Relaxed crystal structures

LiLaO2 (I41/amd), relaxed in r2SCAN:
{"group": "I4_1/amd", "origin": 1, "cell": {"a": 4.638, "c": 11.847}, "sites": [["La", "4a", 0, 0, 0], ["Li", "4b", 0, 0, 0.5], ["O", "8e", 0, 0, 0.2128]]}

NaLaO2 (C2/m), relaxed in r2SCAN:
{"group": "C2/m", "cell": {"a": 6.561, "b": 10.374, "c": 6.497, "beta": 116.9}, "sites": [["La", "4g", 0, 0.174, 0], ["La", "2c", 0, 0, 0.5], ["Na", "2b", 0, 0.5, 0], ["Na", "4h", 0, 0.3429, 0.5], ["O", "4i", 0.2095, 0, 0.2698], ["O", "8j", 0.2788, 0.3331, 0.2221]]}

Ca3La2O6 (C2/m), relaxed in r2SCAN:
{"group": "C2/m", "cell": {"a": 6.119, "b": 10.422, "c": 6.11, "beta": 109.82}, "sites": [["La", "4g", 0, 0.1691, 0], ["Ca", "2c", 0, 0, 0.5], ["Ca", "4h", 0, 0.3426, 0.5], ["O", "4i", 0.2252, 0, 0.2728], ["O", "8j", 0.2755, 0.3145, 0.2623]]}
